Relaxed structures: Zr5C3Sn2

In Zr5C3Sn2, one C atom in 9 (site 2 of 2) was replaced by B, N or S. All runs used one cell of 30 atoms, in which the atoms and the lattice relaxed.

Zr5C3Sn2 (C2/m), relaxed in r2SCAN:
{"group": "C2/m", "cell": {"a": 5.846, "b": 3.376, "c": 17.419, "beta": 96.4}, "sites": [["C", "2d", 0, 0.5, 0.5], ["C", "4i", 0.1398, 0.5, 0.9192], ["Sn", "4i", 0.0959, 0, 0.2882], ["Zr", "2a", 0, 0, 0], ["Zr", "4i", 0.1903, 0, 0.5716], ["Zr", "4i", 0.2159, 0.5, 0.1486]]}

Zr5C3Sn2 (C2/m), relaxed in PBEsol:
{"group": "C2/m", "cell": {"a": 5.788, "b": 3.343, "c": 17.305, "beta": 96.38}, "sites": [["C", "2d", 0, 0.5, 0.5], ["C", "4i", 0.1399, 0.5, 0.9196], ["Sn", "4i", 0.0958, 0, 0.288], ["Zr", "2a", 0, 0, 0], ["Zr", "4i", 0.1904, 0, 0.5717], ["Zr", "4i", 0.216, 0.5, 0.1484]]}

B substituting for C (site 2 of 2) in Zr5C3Sn2 (C2/m), 1 in 9, relaxed in r2SCAN:
30
Lattice="-0.0004 -5.8661 0.0007 -5.0796 2.9327 -0.0014 1.6895 -0.9754 -17.3532" pbc="T T T"
C -3.391 -1.953 -15.954
C -1.697 0.98 -15.954
B -0.004 -1.953 -15.937
Zr -0.005 -5.82 -14.76
Zr -1.736 -2.952 -14.761
Zr -3.354 -0.019 -14.761
Sn -0.002 -3.877 -12.336
Sn -1.668 -0.992 -12.337
Sn -3.416 1.94 -12.337
Zr -0.002 -5.862 -9.906
Zr -1.698 -2.934 -9.906
Zr -3.385 -0.001 -9.907
C -3.389 -1.955 -8.669
C -0.002 -1.954 -8.674
C -1.695 0.979 -8.669
Zr -0.003 -3.908 -7.431
Zr -1.694 -0.977 -7.434
Zr -3.391 1.956 -7.433
Sn -1.696 -2.926 -5.005
Sn -3.381 -0.003 -5.006
Sn -0.007 -0.001 -5.005
Zr 0.001 -3.911 -2.596
Zr -1.691 -0.979 -2.578
Zr -3.385 1.954 -2.598
C -1.693 -4.884 -1.423
C -3.39 -1.958 -1.424
C 0.004 -1.958 -1.422
Zr -1.694 -2.957 -0.018
Zr -5.059 -2.921 -0.018
Zr -3.407 0.012 -0.018

B substituting for C (site 2 of 2) in Zr5C3Sn2 (C2/m), 1 in 9, relaxed in PBEsol:
30
Lattice="-0.0003 -5.807 0.0007 -5.0285 2.9032 -0.0014 1.6727 -0.9657 -17.2385" pbc="T T T"
C -3.356 -1.934 -15.856
C -1.68 0.97 -15.856
B -0.004 -1.933 -15.837
Zr -0.005 -5.759 -14.663
Zr -1.72 -2.924 -14.664
Zr -3.318 -0.02 -14.665
Sn -0.002 -3.842 -12.257
Sn -1.655 -0.98 -12.258
Sn -3.379 1.923 -12.259
Zr -0.002 -5.804 -9.842
Zr -1.68 -2.904 -9.842
Zr -3.352 -0.001 -9.843
C -3.355 -1.935 -8.612
C -0.002 -1.935 -8.616
C -1.678 0.969 -8.612
Zr -0.003 -3.869 -7.381
Zr -1.677 -0.967 -7.384
Zr -3.356 1.936 -7.382
Sn -1.678 -2.897 -4.97
Sn -3.348 -0.003 -4.971
Sn -0.007 -0.002 -4.97
Zr 0.001 -3.872 -2.577
Zr -1.675 -0.969 -2.559
Zr -3.351 1.935 -2.579
C -1.676 -4.836 -1.405
C -3.355 -1.938 -1.406
C 0.003 -1.938 -1.404
Zr -5.006 -2.89 -0.021
Zr -1.676 -2.93 -0.02
Zr -3.376 0.013 -0.021

N substituting for C (site 2 of 2) in Zr5C3Sn2 (C2/m), 1 in 9, relaxed in r2SCAN:
30
Lattice="0.0002 -5.8326 -0.0009 -5.0515 2.9165 0.0018 1.6885 -0.9749 -17.2873" pbc="T T T"
Zr -3.36 -3.889 -17.279
Zr 0.005 -3.895 -17.28
Zr -1.682 -0.973 -17.279
C -3.362 -1.947 -15.891
N 0.005 -1.947 -15.899
C -1.679 0.969 -15.891
Zr -1.666 -2.914 -14.718
Zr -3.371 0.002 -14.717
Zr 0.007 -0.016 -14.718
Sn -3.356 -3.884 -12.316
Sn 0.002 -3.901 -12.317
Sn -1.69 -0.968 -12.316
Zr -1.681 -2.917 -9.892
Zr -3.367 -0.001 -9.891
Zr 0.002 -0.002 -9.892
C -3.365 -1.945 -8.648
C 0.002 -1.946 -8.648
C -1.682 0.971 -8.648
Zr -3.364 -3.89 -7.407
Zr 0.003 -3.891 -7.408
Zr -1.681 -0.974 -7.407
Sn 0.003 -5.833 -4.98
Sn -1.682 -2.918 -4.979
Sn -3.366 -0.001 -4.978
Zr -0.002 -3.888 -2.562
Zr -1.686 -0.971 -2.566
Zr -3.369 1.945 -2.561
C -3.366 -1.943 -1.378
C -0.002 -1.943 -1.379
C -1.684 0.97 -1.378

N substituting for C (site 2 of 2) in Zr5C3Sn2 (C2/m), 1 in 9, relaxed in PBEsol:
30
Lattice="0.0001 -5.7743 -0.0007 -5.0008 2.8872 0.0015 1.6708 -0.9646 -17.1817" pbc="T T T"
Zr 0.004 -3.851 -17.174
Zr -1.663 -0.965 -17.173
Zr 1.67 -0.965 -17.174
C -3.33 -1.927 -15.799
N 0.004 -1.927 -15.809
C -1.663 0.96 -15.799
Zr -1.649 -2.883 -14.632
Zr -3.34 0.004 -14.631
Zr 0.005 -0.017 -14.632
Sn 0.002 -3.861 -12.242
Sn -3.323 -3.845 -12.242
Sn -1.674 -0.958 -12.241
Zr -1.665 -2.888 -9.834
Zr -3.333 0 -9.833
Zr 0.001 -0.002 -9.834
C -3.332 -1.926 -8.595
C 0.002 -1.926 -8.595
C -1.665 0.961 -8.595
Zr -3.331 -3.85 -7.359
Zr 0.002 -3.851 -7.36
Zr -1.665 -0.963 -7.359
Sn 0.003 -5.774 -4.948
Sn -1.666 -2.89 -4.947
Sn -3.333 0 -4.947
Zr -0.001 -3.849 -2.543
Zr -1.668 -0.961 -2.549
Zr -3.335 1.926 -2.542
C -3.332 -1.924 -1.366
C -0.002 -1.924 -1.367
C -1.667 0.961 -1.366

S substituting for C (site 2 of 2) in Zr5C3Sn2 (C2/m), 1 in 9, relaxed in r2SCAN:
30
Lattice="-0.0001 -5.8928 -0.0012 -5.1032 2.9463 0.0023 1.707 -0.9855 -17.3683" pbc="T T T"
C -3.395 -1.968 -15.982
S 0.007 -1.968 -15.968
C -1.695 0.978 -15.982
Zr 0.009 -5.757 -14.693
Zr -1.814 -3.022 -14.692
Zr -3.272 -0.075 -14.691
Sn 0.003 -3.891 -12.31
Sn -1.66 -1.006 -12.309
Sn -3.433 1.942 -12.308
Zr 0.001 -5.889 -9.908
Zr -1.704 -2.949 -9.906
Zr -3.396 -0.003 -9.905
C -3.4 -1.966 -8.666
C 0.004 -1.966 -8.67
C -1.698 0.981 -8.666
Zr 0.004 -3.929 -7.435
Zr -1.695 -0.986 -7.436
Zr -3.4 1.961 -7.433
Sn -1.701 -2.939 -5.024
Sn -3.392 -0.006 -5.023
Sn -0.007 -0.004 -5.024
Zr -0.003 -3.927 -2.636
Zr -1.703 -0.981 -2.602
Zr -3.405 1.965 -2.634
C -3.403 -1.964 -1.45
C -0.001 -1.964 -1.451
C -1.701 0.982 -1.45
Zr -1.701 -3.05 -0.066
Zr -5.014 -2.894 -0.065
Zr -3.492 0.052 -0.065

S substituting for C (site 2 of 2) in Zr5C3Sn2 (C2/m), 1 in 9, relaxed in PBEsol:
30
Lattice="-0.0001 -5.8281 -0.001 -5.0472 2.914 0.002 1.6875 -0.9743 -17.2748" pbc="T T T"
C -3.359 -1.946 -15.903
S 0.006 -1.946 -15.885
C -1.677 0.968 -15.903
Zr 0.008 -5.698 -14.62
Zr -1.791 -2.986 -14.619
Zr -3.242 -0.071 -14.618
Sn 0.004 -3.856 -12.244
Sn -1.651 -0.989 -12.243
Sn -3.388 1.925 -12.242
Zr 0.001 -5.826 -9.854
Zr -1.684 -2.916 -9.853
Zr -3.361 -0.002 -9.852
C -3.363 -1.944 -8.619
C 0.003 -1.944 -8.623
C -1.68 0.97 -8.619
Zr 0.003 -3.886 -7.394
Zr -1.677 -0.974 -7.394
Zr -3.362 1.94 -7.392
Sn -1.682 -2.909 -4.996
Sn -3.358 -0.004 -4.995
Sn -0.004 -0.002 -4.996
Zr -0.002 -3.884 -2.618
Zr -1.684 -0.97 -2.591
Zr -3.367 1.944 -2.616
C -3.363 -1.941 -1.438
C -0.003 -1.941 -1.439
C -1.683 0.969 -1.438
Zr -1.683 -3.007 -0.063
Zr -4.966 -2.867 -0.062
Zr -3.446 0.047 -0.062
